Relaxed structures: I-4 ZnAl2Se4(100) on F-43m AlP(100)

1 cell of ZnAl2Se4(100) on 4 of AlP(100), with [010] along [001]; the film is strained by +0.7% and −1.4% in the plane and +0.5% along its normal. The learned potential PET-MAD placed the film on the substrate, for up to three pairs of terminations. DFT then relaxed up to 6 Å on each side of the interface, with the rest of the substrate held and the rest of the film rigid, and the same atoms of each slab alone.

The interface (42 Al, 28 P, 28 Se and 7 Zn atoms), relaxed in r2SCAN+rVV10:
105
Lattice="3.8633 3.8633 0 -7.7267 7.7267 0 0 0 53.76" pbc="T T F"
P -1.929 3.85 7.357
P -5.793 7.714 7.357
Al -3.37 3.862 9.049
Al -7.234 7.725 9.049
Al -0.495 3.865 9.053
Al -4.359 7.729 9.053
P 0.002 1.931 10.321
P -3.861 5.794 10.321
P -0.004 5.797 10.323
P -3.867 9.661 10.323
Al 1.932 1.963 11.704
Al -1.931 5.826 11.704
Al 1.933 5.763 11.699
Al -1.93 9.626 11.699
P -1.931 3.861 13.04
P -5.794 7.724 13.04
P 1.931 3.864 13.079
P -1.932 7.727 13.079
Al 0 0 14.421
Al -3.863 3.863 14.421
Al 0 3.863 14.421
Al -3.863 7.727 14.421
P 0 1.932 15.787
P -3.863 5.795 15.787
P 0 5.795 15.787
P -3.863 9.658 15.787
Al -1.932 1.932 17.153
Al 1.932 1.932 17.153
Al -5.795 5.795 17.153
Al -1.932 5.795 17.153
P -1.932 3.863 18.518
P 1.932 3.863 18.518
P -5.795 7.727 18.518
P -1.932 7.727 18.518
Al 0 0 19.884
Al -3.863 3.863 19.884
Al 0 3.863 19.884
Al -3.863 7.727 19.884
P -0.002 1.931 21.245
P -3.863 9.659 21.248
P -3.861 5.796 21.252
P -0.001 5.794 21.251
Al 1.929 1.927 22.595
Al -1.928 1.963 22.613
Al -1.93 5.798 22.634
Al -1.933 9.627 22.617
P -1.949 3.862 23.996
P 1.908 3.862 23.971
P -5.779 7.729 23.975
P -1.911 7.727 23.995
Al -3.869 11.56 25.239
Al -0.022 4.096 25.325
Al -3.841 7.482 25.333
Al -3.863 3.897 25.468
Se -3.844 9.63 26.732
Se -0.01 1.942 26.756
P -3.636 5.773 26.801
P -0.171 5.828 26.801
Zn -5.471 5.786 28.102
Al 1.674 5.796 28.102
Al -5.752 9.664 28.215
Se -1.969 3.923 29.437
Se 2.038 3.889 29.537
Se -1.94 7.624 29.494
Se -5.871 7.751 29.59
Zn -0.028 3.838 30.917
Al -3.85 7.737 30.915
Al -0.009 7.722 30.897
Se -3.898 9.743 32.222
Se -0.005 1.8 32.27
Se -3.759 5.794 32.316
Se -0.078 5.822 32.366
Al 1.926 5.792 33.682
Zn -1.933 9.649 33.69
Al -5.797 9.651 33.676
Se -1.963 3.926 35.005
Se 2.023 3.859 35.088
Se -1.942 7.607 35.057
Se -5.867 7.76 35.147
Zn -0.001 3.854 36.475
Al -3.869 7.723 36.468
Al -0.002 7.719 36.462
Se -0.01 1.812 37.843
Se -3.894 9.721 37.791
Se -3.772 5.79 37.874
Se -0.072 5.828 37.933
Al -5.797 9.651 39.247
Al 1.926 5.792 39.254
Zn -1.933 9.649 39.261
Se -1.963 3.926 40.577
Se -1.942 7.607 40.629
Se 2.023 3.859 40.66
Se -5.862 7.748 40.711
Al -3.867 3.872 42.031
Zn -0.026 3.852 42.033
Al -3.857 7.725 42.047
Se 0.105 1.84 43.399
Se -3.987 9.702 43.364
Se -3.763 5.786 43.466
Se -0.094 5.838 43.527
Al 1.976 5.214 44.485
Zn -5.867 6.349 44.592
Al -5.77 9.582 45.068
Se 1.842 3.874 46.307
Se -5.686 7.722 46.422

The strained slab of I-4 ZnAl2Se4(100) alone (14 Al, 28 Se and 7 Zn atoms), relaxed in r2SCAN+rVV10:
49
Lattice="3.8633 3.8633 0 -7.7267 7.7267 0 0 0 33.6" pbc="T T F"
Se -3.879 9.538 6.855
Se -0.027 2.007 6.962
Al -5.741 9.63 8.208
Zn -2.504 9.726 8.682
Al -1.367 1.881 8.786
Se -1.994 3.951 9.741
Se -1.941 7.611 9.793
Se 1.993 3.758 9.877
Se -5.853 7.842 9.913
Zn -0.018 3.9 11.249
Al -3.873 7.699 11.223
Al -0.032 7.718 11.227
Se -3.89 9.71 12.549
Se -0.016 1.829 12.591
Se -3.762 5.779 12.641
Se -0.091 5.838 12.708
Al 1.925 5.79 14.005
Al -5.798 9.649 13.999
Zn -1.934 9.647 14.013
Se -1.963 3.924 15.328
Se 2.022 3.857 15.411
Se -1.942 7.606 15.38
Se -5.868 7.758 15.47
Zn -0.002 3.852 16.798
Al -3.87 7.722 16.791
Al -0.003 7.717 16.785
Se -3.895 9.719 18.114
Se -0.011 1.811 18.166
Se -3.773 5.788 18.197
Se -0.073 5.827 18.256
Al 1.925 5.79 19.577
Al -5.798 9.649 19.57
Zn -1.934 9.647 19.584
Se -1.963 3.924 20.9
Se 2.022 3.857 20.983
Se -1.942 7.606 20.952
Se -5.863 7.746 21.034
Al -3.868 3.87 22.354
Zn -0.027 3.85 22.356
Al -3.858 7.723 22.37
Se 0.104 1.838 23.722
Se -3.987 9.7 23.687
Se -3.764 5.784 23.789
Se -0.095 5.836 23.85
Al 1.975 5.212 24.808
Zn -5.868 6.347 24.915
Al -5.771 9.58 25.391
Se 1.841 3.872 26.63
Se -5.687 7.72 26.745

The interface (42 Al, 28 P, 28 Se and 7 Zn atoms), relaxed in r2SCAN+rVV10:
105
Lattice="3.8633 3.8633 0 -7.7267 7.7267 0 0 0 51.84" pbc="T T F"
P -1.929 3.616 6.634
P 1.932 4.116 6.635
P -5.792 7.479 6.634
P -1.931 7.98 6.635
Al 1.935 1.935 6.662
Al -1.928 5.798 6.662
Al 0.001 0 8.042
Al -3.862 3.863 8.042
Al 0 3.86 8.044
Al -3.864 7.724 8.044
P 0.017 1.929 9.435
P -3.846 5.792 9.435
P -0.017 5.794 9.432
P -3.88 9.657 9.432
Al -1.929 5.795 10.809
Al 1.932 5.794 10.785
Al -5.792 9.659 10.809
Al -1.932 9.657 10.785
P -1.932 3.863 12.162
P 1.932 3.863 12.162
P -5.795 7.727 12.162
P -1.932 7.727 12.162
Al 0 0 13.527
Al -3.863 3.863 13.527
Al 0 3.863 13.527
Al -3.863 7.727 13.527
P 0 1.932 14.893
P -3.863 5.795 14.893
P 0 5.795 14.893
P -3.863 9.658 14.893
Al -1.932 1.932 16.259
Al 1.932 1.932 16.259
Al -5.795 5.795 16.259
Al -1.932 5.795 16.259
P -1.932 3.863 17.625
P 1.932 3.863 17.625
P -5.795 7.727 17.625
P -1.932 7.727 17.625
Al 0.012 0.061 18.963
Al -0.004 3.856 19.028
Al -3.864 7.737 19.003
Al -0.008 7.657 18.974
P -3.918 5.724 20.3
P -3.824 9.748 20.307
P 0.057 1.918 20.418
P -0.032 5.782 20.422
Al -2.053 5.663 21.721
Al -5.8 5.808 21.729
Al 2.045 2.072 21.753
Al 1.962 5.754 21.769
P -2.712 7.709 22.927
P -4.999 7.787 22.953
P -2.171 3.78 23.133
P 2.157 3.873 23.264
Al -0.039 4.097 23.766
Al -3.832 7.853 25.018
Se -4.13 5.455 25.607
Se -0.277 5.717 25.594
Al -2.386 9.046 26.837
Al -2.201 5.404 26.98
Zn 1.296 5.341 27.287
Se -6.163 7.274 28.135
Se 1.675 3.196 28.247
Se -2.19 3.492 28.463
Se -2.035 7.267 28.477
Zn -4.173 7.21 29.629
Al -4.101 11.07 29.677
Al -0.207 3.333 29.757
Se -0.273 5.362 31.023
Se -0.149 1.389 31.124
Se -4.142 5.193 31.066
Se -4.215 9.186 31.143
Al -2.201 5.289 32.467
Zn 1.664 5.287 32.481
Al -2.204 9.156 32.474
Se 1.655 3.245 33.849
Se -6.093 7.29 33.797
Se -2.271 3.398 33.939
Se -2.107 7.223 33.879
Al -0.273 3.361 35.26
Zn -4.131 7.218 35.267
Al -4.133 11.084 35.253
Se -4.14 5.177 36.635
Se -0.298 5.358 36.582
Se -0.175 1.428 36.665
Se -4.202 9.193 36.725
Al -2.201 5.289 38.039
Al -2.204 9.156 38.045
Zn 1.664 5.287 38.053
Se 1.655 3.245 39.42
Se -6.093 7.29 39.368
Se -2.266 3.386 39.503
Se -2.107 7.223 39.451
Al -0.26 3.363 40.838
Zn -4.156 7.217 40.825
Al -4.134 11.1 40.823
Se -4.025 5.205 42.19
Se -0.39 5.34 42.156
Se -0.166 1.424 42.258
Se -4.224 9.203 42.319
Al -2.154 8.578 43.276
Zn 1.593 5.85 43.384
Al -2.173 5.22 43.859
Se -2.288 7.238 45.099
Se -2.09 3.36 45.214
